Relaxed structures from a DFT study of interstitial Na at the coherent twin boundary on (111) in Ge (Fd-3m)

They can include metastable forms, forms that only their symmetry keeps from distorting, and reference structures, such as a clean host or a free molecule. Many lattices were held, and may come from another functional. Learned potentials proposed many of the starting structures, and made any amorphous part.

A periodic cell with the fault and a point defect at one site (240 Ge and 1 Na atoms, charge +1), relaxed in r2SCAN:
241
Lattice="12.0491 -6.9566 0 0 13.9131 0 0 0 32.8123" pbc="T T T"
Ge 6.025 -3.48 2.445
Ge 10.04 -3.477 2.445
Ge 0 0 2.446
Ge 4.017 -0.001 2.447
Ge 8.033 0 2.446
Ge 2.008 3.478 2.447
Ge 6.025 3.478 2.447
Ge 10.043 3.479 2.445
Ge -0.001 6.957 2.445
Ge 4.017 6.957 2.446
Ge 8.034 6.957 2.444
Ge 2.009 10.433 2.445
Ge 8.034 -4.637 3.261
Ge 2.009 -1.161 3.259
Ge 6.026 -1.161 3.258
Ge 10.042 -1.159 3.261
Ge -0.001 2.32 3.258
Ge 4.017 2.319 3.261
Ge 8.036 2.32 3.258
Ge 2.008 5.799 3.258
Ge 6.027 5.799 3.258
Ge 10.042 5.798 3.261
Ge 0.001 9.276 3.261
Ge 4.018 9.276 3.261
Ge 8.032 -4.638 5.715
Ge 12.044 -4.637 5.712
Ge 6.025 -1.165 5.712
Ge 10.041 -1.16 5.715
Ge 4.016 2.318 5.717
Ge 8.037 2.319 5.712
Ge 2.004 5.8 5.711
Ge 6.028 5.8 5.711
Ge 10.04 5.796 5.715
Ge 0 9.275 5.715
Ge 4.016 9.275 5.715
Ge 2.006 12.748 5.712
Ge 4.017 -2.319 6.535
Ge 8.035 -2.32 6.535
Ge 2.002 1.156 6.522
Ge 6.031 1.155 6.521
Ge 10.043 1.159 6.535
Ge 0.001 4.638 6.535
Ge 4.017 4.645 6.521
Ge 8.033 4.638 6.535
Ge 12.048 4.636 6.535
Ge 2.009 8.118 6.535
Ge 6.025 8.118 6.535
Ge 10.04 8.115 6.535
Ge 8.037 -2.321 9.013
Ge 12.047 -2.318 9.013
Ge 1.987 1.147 8.997
Ge 6.048 1.146 8.996
Ge 10.046 1.158 9.013
Ge 8.036 4.639 9.013
Ge 12.047 4.635 9.013
Ge 4.017 4.664 8.996
Ge 2.009 8.12 9.013
Ge 6.026 8.12 9.013
Ge 10.038 8.114 9.013
Ge 4.017 11.591 9.013
Ge 4.017 2.319 9.726
Ge 8.033 -4.638 9.839
Ge 12.042 -4.636 9.833
Ge 6.026 -1.167 9.833
Ge 10.04 -1.159 9.838
Ge 8.04 2.32 9.833
Ge 2.003 5.801 9.833
Ge 6.03 5.802 9.832
Ge 10.042 5.797 9.839
Ge 0 9.275 9.839
Ge 4.016 9.273 9.838
Ge 2.007 12.746 9.833
Ge 4.019 2.32 12.151
Ge 8.035 -4.637 12.295
Ge 12.032 -4.643 12.288
Ge 6.04 -1.173 12.288
Ge 10.04 -1.158 12.294
Ge 8.054 2.313 12.288
Ge 2.005 5.817 12.288
Ge 6.031 5.818 12.288
Ge 10.044 5.799 12.294
Ge 0.002 9.276 12.295
Ge 4.018 9.274 12.294
Ge 1.995 12.741 12.288
Ge 10.035 -3.474 13.117
Ge 0 -0.001 13.12
Ge 4.017 -0.042 13.091
Ge 8.035 -0.001 13.12
Ge 12.042 0.004 13.117
Ge 1.972 3.5 13.091
Ge 6.064 3.501 13.091
Ge 10.049 3.483 13.117
Ge 4.017 6.957 13.12
Ge 8.041 6.96 13.117
Ge 2.009 10.426 13.118
Ge 6.025 10.426 13.117
Na 4.025 2.324 14.76
Ge 10.018 -3.482 15.576
Ge 4.019 -0.137 15.632
Ge 8.051 -0.009 15.578
Ge 12.042 0.024 15.576
Ge 1.891 3.549 15.632
Ge 6.15 3.55 15.633
Ge 10.068 3.475 15.576
Ge 12.036 6.948 15.579
Ge 4.018 6.976 15.579
Ge 8.044 6.981 15.576
Ge 1.994 10.417 15.576
Ge 6.042 10.416 15.576
Ge 10.045 -5.789 16.414
Ge 8.025 -2.321 16.414
Ge 11.958 -2.266 16.448
Ge 1.976 1.14 16.436
Ge 6.062 1.139 16.438
Ge 10.039 1.167 16.414
Ge 4.018 4.679 16.438
Ge 8.128 4.692 16.449
Ge 2.003 8.11 16.414
Ge 6.031 8.11 16.414
Ge 4.018 11.489 16.448
Ge 0.009 11.593 16.414
Ge 10.04 -5.795 18.873
Ge 8.034 -2.321 18.872
Ge 12.04 -2.313 18.9
Ge 2.005 1.158 18.889
Ge 6.03 1.157 18.89
Ge 10.044 1.161 18.872
Ge 4.018 4.644 18.89
Ge 8.043 4.644 18.901
Ge 2.007 8.118 18.872
Ge 6.027 8.118 18.872
Ge 0.001 11.593 18.873
Ge 4.017 11.584 18.9
Ge 8.033 -4.638 19.692
Ge 12.044 -4.638 19.697
Ge 6.028 -1.165 19.697
Ge 10.031 -1.154 19.702
Ge 4.017 2.319 19.692
Ge 8.039 2.318 19.698
Ge 2.006 5.803 19.697
Ge 6.028 5.803 19.697
Ge 10.052 5.803 19.703
Ge 0 9.275 19.692
Ge 4.016 9.264 19.702
Ge 2.005 12.749 19.697
Ge 8.035 -4.637 22.147
Ge 4.018 2.32 22.147
Ge 0.002 9.276 22.147
Ge 2.01 -1.161 22.151
Ge 6.026 -1.161 22.151
Ge 10.038 -1.156 22.154
Ge 0 2.321 22.151
Ge 8.036 2.321 22.151
Ge 2.008 5.799 22.151
Ge 6.028 5.799 22.151
Ge 10.047 5.801 22.155
Ge 4.018 9.271 22.154
Ge 10.04 -3.477 22.969
Ge 0.004 0.002 22.972
Ge 4.017 0 22.967
Ge 8.031 0.002 22.972
Ge 2.009 3.479 22.967
Ge 6.026 3.479 22.966
Ge 10.044 3.48 22.969
Ge -0.001 6.958 22.968
Ge 4.017 6.954 22.971
Ge 8.035 6.958 22.969
Ge 2.009 10.433 22.969
Ge 6.025 10.433 22.968
Ge 6.025 -3.479 25.445
Ge 10.041 -3.478 25.446
Ge 0.002 0.001 25.448
Ge 4.017 0 25.444
Ge 8.032 0.001 25.448
Ge 2.009 3.478 25.444
Ge 6.025 3.478 25.443
Ge 10.042 3.479 25.445
Ge 0 6.957 25.445
Ge 4.017 6.955 25.447
Ge 8.034 6.957 25.446
Ge 2.009 10.435 25.446
Ge 8.034 -4.637 26.264
Ge 2.011 -1.159 26.264
Ge 6.025 -1.159 26.263
Ge 10.042 -1.158 26.263
Ge 0.002 2.321 26.264
Ge 4.018 2.319 26.262
Ge 8.034 2.32 26.263
Ge 2.009 5.797 26.263
Ge 6.027 5.797 26.263
Ge 10.043 5.798 26.263
Ge 0.001 9.276 26.264
Ge 4.018 9.276 26.263
Ge 8.033 -4.638 28.718
Ge 2.009 -1.16 28.717
Ge 6.024 -1.159 28.717
Ge 10.041 -1.159 28.717
Ge 0 2.319 28.717
Ge 4.016 2.319 28.717
Ge 8.033 2.319 28.717
Ge 2.008 5.796 28.717
Ge 6.025 5.797 28.717
Ge 10.041 5.797 28.717
Ge 0 9.276 28.718
Ge 4.016 9.275 28.717
Ge 10.042 -5.797 29.531
Ge 4.017 -2.319 29.532
Ge 8.033 -2.318 29.531
Ge 2.009 1.16 29.531
Ge 6.025 1.16 29.531
Ge 10.041 1.16 29.531
Ge 0.001 4.638 29.532
Ge 4.017 4.638 29.53
Ge 8.034 4.638 29.531
Ge 2.009 8.116 29.53
Ge 6.025 8.116 29.53
Ge 0.001 11.595 29.531
Ge 10.042 -5.797 31.987
Ge 4.016 -2.319 31.988
Ge 8.033 -2.318 31.987
Ge 2.008 1.159 31.987
Ge 6.025 1.159 31.987
Ge 10.041 1.16 31.987
Ge 0 4.638 31.988
Ge 4.017 4.638 31.987
Ge 8.033 4.638 31.987
Ge 2.008 8.116 31.987
Ge 6.025 8.116 31.986
Ge 0.001 11.594 31.987
Ge 6.026 -3.478 32.801
Ge 10.041 -3.477 32.801
Ge 0.001 0.001 32.802
Ge 4.017 0.001 32.802
Ge 8.034 0.001 32.802
Ge 2.009 3.479 32.802
Ge 6.025 3.479 32.802
Ge 10.042 3.479 32.801
Ge 0 6.958 32.801
Ge 4.017 6.957 32.802
Ge 8.034 6.957 32.801
Ge 2.009 10.435 32.801

A periodic cell with the fault and a point defect at one site (240 Ge and 1 Na atoms, charge +1), relaxed in r2SCAN:
241
Lattice="12.0491 -6.9566 0 0 13.9131 0 0 0 32.8123" pbc="T T T"
Ge 6.024 -3.478 2.434
Ge 10.041 -3.478 2.437
Ge 0.001 0 2.442
Ge 4.018 0 2.437
Ge 8.033 0 2.428
Ge 2.009 3.479 2.437
Ge 6.026 3.479 2.434
Ge 10.041 3.477 2.437
Ge 0 6.955 2.434
Ge 4.017 6.956 2.428
Ge 8.032 6.957 2.437
Ge 2.009 10.433 2.437
Ge 8.032 -4.636 3.249
Ge 6.029 -1.158 3.247
Ge 10.04 -1.157 3.247
Ge 4.02 2.32 3.249
Ge 8.033 2.316 3.247
Ge 2.012 5.8 3.247
Ge 6.023 5.798 3.247
Ge 0.001 9.273 3.249
Ge 4.018 9.273 3.247
Ge 2.012 -1.161 3.254
Ge 0.001 2.322 3.254
Ge 10.04 5.796 3.254
Ge 8.026 -4.635 5.702
Ge 2.01 -1.161 5.71
Ge 6.032 -1.158 5.701
Ge 10.034 -1.154 5.701
Ge -0.001 2.321 5.711
Ge 4.021 2.321 5.702
Ge 8.03 2.309 5.701
Ge 2.014 5.802 5.701
Ge 6.015 5.799 5.701
Ge 10.038 5.795 5.71
Ge -0.001 9.268 5.702
Ge 4.018 9.266 5.701
Ge 10.034 -5.793 6.516
Ge 4.028 -2.326 6.506
Ge 8.035 -2.319 6.531
Ge 2.015 1.163 6.516
Ge 6.024 1.157 6.531
Ge 10.04 1.161 6.531
Ge 4.014 4.638 6.531
Ge 8.021 4.631 6.505
Ge 0 4.651 6.506
Ge 2.01 8.118 6.531
Ge 6.026 8.114 6.531
Ge 0 11.587 6.516
Ge 10.005 -5.778 8.989
Ge 4.109 -2.373 8.978
Ge 8.041 -2.317 9.01
Ge 2.042 1.179 8.989
Ge 6.022 1.151 9.01
Ge 10.034 1.165 9.01
Ge 4.008 4.639 9.01
Ge 7.939 4.584 8.977
Ge 0 4.744 8.977
Ge 2.014 8.122 9.01
Ge 6.027 8.107 9.01
Ge -0.001 11.553 8.989
Ge 12.047 -4.497 9.799
Ge 4.031 2.327 9.848
Ge 12.048 2.298 9.848
Ge 9.917 5.725 9.799
Ge 8.015 9.284 9.848
Ge 2.129 12.681 9.799
Ge 6.049 -1.156 9.852
Ge 10.024 -1.141 9.852
Ge 8.023 2.294 9.852
Ge 2.024 5.816 9.852
Ge 5.998 5.8 9.852
Ge 4.024 9.251 9.852
Na 12.048 6.956 10.663
Ge 8.032 -4.638 12.304
Ge 2.045 -1.181 12.335
Ge 6.033 -1.164 12.308
Ge 10.042 -1.151 12.308
Ge 4.017 2.319 12.304
Ge 8.025 2.314 12.308
Ge 0 2.361 12.335
Ge 2.008 5.806 12.308
Ge 6.017 5.792 12.308
Ge 10.003 5.775 12.335
Ge 0 9.274 12.304
Ge 4.024 9.271 12.308
Ge 6.026 -3.48 13.13
Ge 10.026 -3.465 13.137
Ge 4.035 0.005 13.136
Ge 8.032 -0.001 13.131
Ge 2.022 3.492 13.136
Ge 6.021 3.476 13.13
Ge 10.035 3.457 13.137
Ge 0 6.959 13.13
Ge 4.016 6.956 13.131
Ge 8.012 6.962 13.136
Ge 2.012 10.414 13.137
Ge 12.048 6.955 13.274
Ge 6.026 -3.479 15.588
Ge 10.039 -3.47 15.594
Ge 4.024 -0.002 15.594
Ge 8.033 0 15.589
Ge 2.01 3.486 15.594
Ge 6.023 3.478 15.588
Ge 10.036 3.473 15.594
Ge 0 6.958 15.589
Ge 4.016 6.956 15.589
Ge 8.025 6.955 15.594
Ge 2.014 10.429 15.595
Ge 0 0 15.703
Ge 10.017 -5.784 16.427
Ge 4.019 -2.321 16.41
Ge 8.029 -2.317 16.412
Ge 2.03 1.172 16.428
Ge 6.027 1.161 16.412
Ge 10.04 1.155 16.412
Ge -0.001 4.641 16.41
Ge 4.019 4.639 16.412
Ge 8.029 4.636 16.41
Ge 2.008 8.111 16.412
Ge 6.02 8.117 16.412
Ge -0.001 11.568 16.427
Ge 10.034 -5.793 18.882
Ge 4.018 -2.319 18.867
Ge 8.032 -2.318 18.869
Ge 2.015 1.163 18.882
Ge 6.026 1.16 18.869
Ge 10.041 1.158 18.869
Ge 0 4.639 18.868
Ge 4.018 4.639 18.869
Ge 8.032 4.637 18.868
Ge 2.008 8.115 18.869
Ge 6.023 8.117 18.869
Ge 0 11.587 18.882
Ge 8.026 -4.634 19.69
Ge 2.009 -1.161 19.684
Ge 6.023 -1.159 19.684
Ge 10.04 -1.16 19.684
Ge -0.001 2.321 19.684
Ge 4.022 2.322 19.69
Ge 8.033 2.319 19.684
Ge 2.008 5.796 19.684
Ge 6.024 5.798 19.684
Ge 10.038 5.796 19.685
Ge -0.001 9.268 19.69
Ge 4.015 9.275 19.684
Ge 8.031 -4.636 22.142
Ge 2.01 -1.159 22.138
Ge 6.025 -1.158 22.138
Ge 10.042 -1.159 22.138
Ge 0.001 2.32 22.138
Ge 4.02 2.321 22.142
Ge 8.034 2.319 22.138
Ge 2.009 5.797 22.138
Ge 6.026 5.798 22.138
Ge 10.041 5.797 22.139
Ge 0.001 9.273 22.142
Ge 4.017 9.276 22.138
Ge 6.023 -3.477 22.959
Ge 10.041 -3.478 22.957
Ge 0 0 22.955
Ge 4.017 0 22.957
Ge 8.033 0 22.956
Ge 2.008 3.479 22.957
Ge 6.026 3.479 22.959
Ge 10.041 3.478 22.957
Ge 0 6.954 22.959
Ge 4.016 6.957 22.956
Ge 8.032 6.957 22.957
Ge 2.008 10.434 22.957
Ge 6.024 -3.478 25.435
Ge 10.042 -3.478 25.434
Ge 0.001 0 25.432
Ge 4.017 0 25.434
Ge 8.033 0 25.434
Ge 2.009 3.479 25.434
Ge 6.026 3.479 25.435
Ge 10.041 3.479 25.434
Ge 0 6.956 25.435
Ge 4.017 6.957 25.434
Ge 8.033 6.957 25.434
Ge 2.009 10.435 25.434
Ge 8.034 -4.637 26.252
Ge 2.009 -1.159 26.252
Ge 6.026 -1.158 26.252
Ge 10.042 -1.159 26.252
Ge 0.002 2.319 26.252
Ge 4.017 2.319 26.251
Ge 8.034 2.319 26.253
Ge 2.01 5.798 26.252
Ge 6.026 5.798 26.252
Ge 10.043 5.798 26.252
Ge 0.002 9.276 26.251
Ge 4.018 9.276 26.252
Ge 8.034 -4.638 28.706
Ge 2.008 -1.159 28.706
Ge 6.025 -1.16 28.706
Ge 10.041 -1.159 28.706
Ge 0 2.318 28.706
Ge 4.016 2.318 28.705
Ge 8.033 2.319 28.706
Ge 2.009 5.797 28.706
Ge 6.025 5.797 28.706
Ge 10.042 5.797 28.706
Ge 0.001 9.276 28.705
Ge 4.017 9.275 28.706
Ge 10.043 -5.797 29.521
Ge 4.017 -2.318 29.519
Ge 8.034 -2.319 29.519
Ge 2.009 1.16 29.521
Ge 6.025 1.16 29.519
Ge 10.043 1.16 29.519
Ge 0.001 4.638 29.519
Ge 4.017 4.637 29.519
Ge 8.034 4.638 29.519
Ge 2.009 8.117 29.519
Ge 6.026 8.116 29.519
Ge 0.001 11.595 29.521
Ge 10.042 -5.798 31.978
Ge 4.016 -2.319 31.976
Ge 8.034 -2.32 31.975
Ge 2.008 1.159 31.978
Ge 6.024 1.159 31.975
Ge 10.042 1.16 31.975
Ge 0.001 4.637 31.976
Ge 4.017 4.637 31.975
Ge 8.034 4.638 31.976
Ge 2.008 8.116 31.975
Ge 6.026 8.116 31.976
Ge 0.001 11.594 31.978
Ge 6.025 -3.478 32.79
Ge 10.042 -3.478 32.792
Ge 0.001 0 32.796
Ge 4.017 0 32.792
Ge 8.034 0 32.786
Ge 2.009 3.478 32.792
Ge 6.026 3.479 32.79
Ge 10.042 3.479 32.792
Ge 0.001 6.956 32.79
Ge 4.018 6.957 32.786
Ge 8.034 6.957 32.792
Ge 2.01 10.435 32.792

A periodic cell with the fault and a point defect at one site (240 Ge and 1 Na atoms, charge +1), relaxed in r2SCAN:
241
Lattice="12.0491 -6.9566 0 0 13.9131 0 0 0 32.8123" pbc="T T T"
Ge 6.016 -3.473 2.436
Ge 10.042 -3.475 2.444
Ge 0 0 2.445
Ge 4.019 -0.001 2.444
Ge 8.034 0 2.443
Ge 2.008 3.482 2.443
Ge 6.034 3.484 2.435
Ge 10.039 3.478 2.444
Ge 0 6.947 2.435
Ge 4.017 6.958 2.443
Ge 8.031 6.955 2.444
Ge 2.011 10.434 2.444
Ge 8.026 -4.632 3.239
Ge 4.026 2.325 3.238
Ge 0.001 9.267 3.238
Ge 2.009 -1.158 3.261
Ge 6.027 -1.157 3.263
Ge 10.041 -1.158 3.262
Ge 0.001 2.319 3.26
Ge 8.034 2.318 3.262
Ge 2.011 5.798 3.262
Ge 6.024 5.799 3.263
Ge 10.043 5.799 3.261
Ge 4.017 9.275 3.263
Ge 7.965 -4.599 5.689
Ge 2.021 -1.167 5.718
Ge 6.02 -1.153 5.718
Ge 10.037 -1.166 5.718
Ge -0.001 2.336 5.718
Ge 8.039 2.32 5.718
Ge 4.082 2.358 5.688
Ge 2.011 5.791 5.718
Ge 6.028 5.803 5.718
Ge 10.027 5.79 5.718
Ge -0.001 9.198 5.688
Ge 4.009 9.277 5.718
Ge 9.952 -5.744 6.515
Ge 2.098 1.212 6.515
Ge 0.001 11.491 6.515
Ge 4.024 -2.322 6.553
Ge 8.026 -2.302 6.552
Ge 10.031 1.146 6.551
Ge 6.043 1.159 6.552
Ge 0.001 4.648 6.552
Ge 8.026 4.634 6.553
Ge 4.024 4.655 6.551
Ge 2.019 8.103 6.552
Ge 6.007 8.116 6.552
Na -0.001 -0.001 7.793
Ge 4.025 -2.321 9.03
Ge 8.026 -2.302 9.03
Ge 10.032 1.146 9.03
Ge 6.043 1.16 9.03
Ge 0.001 4.65 9.029
Ge 8.027 4.635 9.03
Ge 4.025 4.655 9.029
Ge 2.019 8.103 9.03
Ge 6.007 8.116 9.03
Ge 9.952 -5.742 9.067
Ge 2.099 1.214 9.066
Ge 0.002 11.491 9.067
Ge 7.965 -4.598 9.894
Ge 2.022 -1.166 9.864
Ge 6.02 -1.153 9.864
Ge 10.038 -1.165 9.864
Ge 0 2.338 9.864
Ge 8.04 2.321 9.864
Ge 4.083 2.358 9.893
Ge 2.012 5.792 9.864
Ge 6.029 5.803 9.864
Ge 10.029 5.791 9.863
Ge 0 9.199 9.894
Ge 4.009 9.278 9.864
Ge 8.025 -4.632 12.343
Ge 2.008 -1.158 12.321
Ge 6.027 -1.157 12.319
Ge 10.04 -1.158 12.319
Ge 0.001 2.319 12.321
Ge 4.026 2.324 12.343
Ge 8.034 2.318 12.319
Ge 2.011 5.798 12.319
Ge 6.024 5.799 12.319
Ge 10.043 5.799 12.321
Ge 0.001 9.266 12.343
Ge 4.016 9.275 12.319
Ge 6.015 -3.473 13.147
Ge 10.041 -3.475 13.138
Ge 0 0.001 13.137
Ge 4.018 -0.001 13.138
Ge 8.033 0 13.139
Ge 2.008 3.481 13.138
Ge 6.034 3.484 13.146
Ge 10.039 3.478 13.138
Ge 0 6.946 13.147
Ge 4.017 6.957 13.138
Ge 8.031 6.955 13.138
Ge 2.011 10.435 13.138
Ge 6.022 -3.476 15.602
Ge 10.042 -3.479 15.596
Ge 0.001 0 15.596
Ge 4.016 -0.001 15.596
Ge 8.033 0 15.596
Ge 2.008 3.478 15.596
Ge 6.028 3.48 15.602
Ge 10.041 3.479 15.596
Ge 0 6.952 15.602
Ge 4.017 6.957 15.596
Ge 8.034 6.956 15.596
Ge 2.009 10.435 15.596
Ge 10.041 -5.798 16.412
Ge 4.014 -2.318 16.416
Ge 8.033 -2.319 16.412
Ge 2.008 1.159 16.412
Ge 6.024 1.159 16.412
Ge 10.041 1.159 16.412
Ge 0 4.635 16.417
Ge 4.016 4.638 16.412
Ge 8.035 4.639 16.416
Ge 2.008 8.115 16.412
Ge 6.024 8.115 16.412
Ge 0 11.594 16.412
Ge 10.041 -5.798 18.87
Ge 4.015 -2.319 18.872
Ge 8.033 -2.32 18.87
Ge 2.008 1.158 18.87
Ge 6.024 1.158 18.87
Ge 10.041 1.159 18.87
Ge 0 4.635 18.873
Ge 4.016 4.637 18.87
Ge 8.034 4.637 18.873
Ge 2.009 8.115 18.87
Ge 6.025 8.115 18.869
Ge 0 11.594 18.87
Ge 6.024 -1.161 19.685
Ge 10.04 -1.16 19.685
Ge -0.001 2.317 19.686
Ge 4.016 2.317 19.684
Ge 8.032 2.317 19.685
Ge 2.008 5.796 19.685
Ge 6.023 5.796 19.685
Ge 10.041 5.796 19.686
Ge 0 9.274 19.684
Ge 4.016 9.274 19.685
Ge 8.032 9.274 19.684
Ge 2.007 12.753 19.686
Ge 8.034 -4.639 22.139
Ge 2.008 -1.16 22.14
Ge 6.025 -1.16 22.139
Ge 10.041 -1.16 22.139
Ge 0.001 2.318 22.14
Ge 4.017 2.318 22.139
Ge 8.033 2.318 22.139
Ge 2.009 5.797 22.139
Ge 6.025 5.796 22.139
Ge 10.042 5.797 22.14
Ge 0.001 9.275 22.139
Ge 4.017 9.275 22.139
Ge 10.04 -3.479 22.958
Ge 4.016 -0.001 22.958
Ge 8.032 -0.001 22.958
Ge 2.008 3.477 22.958
Ge 6.024 3.477 22.958
Ge 10.041 3.477 22.958
Ge 0 6.956 22.958
Ge 4.016 6.955 22.958
Ge 8.032 6.955 22.958
Ge 2.008 10.434 22.958
Ge 6.024 10.433 22.958
Ge 0 13.912 22.959
Ge 10.04 -3.479 25.436
Ge -0.001 -0.001 25.435
Ge 4.016 -0.001 25.436
Ge 8.032 -0.001 25.436
Ge 2.008 3.477 25.436
Ge 6.024 3.477 25.436
Ge 10.04 3.477 25.436
Ge -0.001 6.956 25.436
Ge 4.016 6.955 25.435
Ge 8.032 6.955 25.436
Ge 2.007 10.434 25.436
Ge 6.024 10.433 25.436
Ge 8.033 -4.638 26.255
Ge 2.008 -1.16 26.254
Ge 6.025 -1.16 26.255
Ge 10.041 -1.16 26.255
Ge 0 2.318 26.254
Ge 4.016 2.318 26.255
Ge 8.033 2.318 26.255
Ge 2.009 5.797 26.255
Ge 6.024 5.796 26.255
Ge 10.041 5.797 26.254
Ge 0 9.275 26.255
Ge 4.017 9.275 26.254
Ge 8.033 -4.639 28.71
Ge 2.007 -1.16 28.708
Ge 6.024 -1.16 28.709
Ge 10.04 -1.16 28.709
Ge 0 2.317 28.708
Ge 4.016 2.318 28.71
Ge 8.032 2.318 28.709
Ge 2.008 5.796 28.709
Ge 6.024 5.796 28.709
Ge 10.041 5.797 28.708
Ge 0 9.275 28.71
Ge 4.016 9.274 28.709
Ge 10.042 -5.798 29.525
Ge 4.016 -2.319 29.521
Ge 8.033 -2.319 29.525
Ge 2.008 1.159 29.524
Ge 6.025 1.159 29.524
Ge 10.041 1.159 29.524
Ge 0 4.636 29.521
Ge 4.016 4.637 29.524
Ge 8.034 4.638 29.521
Ge 2.009 8.116 29.524
Ge 6.025 8.115 29.525
Ge 0 11.594 29.525
Ge 10.041 -5.798 31.982
Ge 4.015 -2.318 31.978
Ge 8.033 -2.319 31.982
Ge 2.009 1.159 31.982
Ge 6.025 1.159 31.982
Ge 10.041 1.159 31.982
Ge 0 4.635 31.977
Ge 4.017 4.638 31.982
Ge 8.035 4.639 31.978
Ge 2.009 8.116 31.982
Ge 6.025 8.116 31.982
Ge 0 11.594 31.982
Ge 6.022 -3.476 32.792
Ge 10.043 -3.479 32.797
Ge 0.001 0 32.798
Ge 4.017 0 32.798
Ge 8.034 0 32.798
Ge 2.009 3.478 32.797
Ge 6.029 3.48 32.792
Ge 10.042 3.479 32.797
Ge 0.001 6.953 32.792
Ge 4.017 6.957 32.798
Ge 8.034 6.956 32.798
Ge 2.009 10.436 32.798
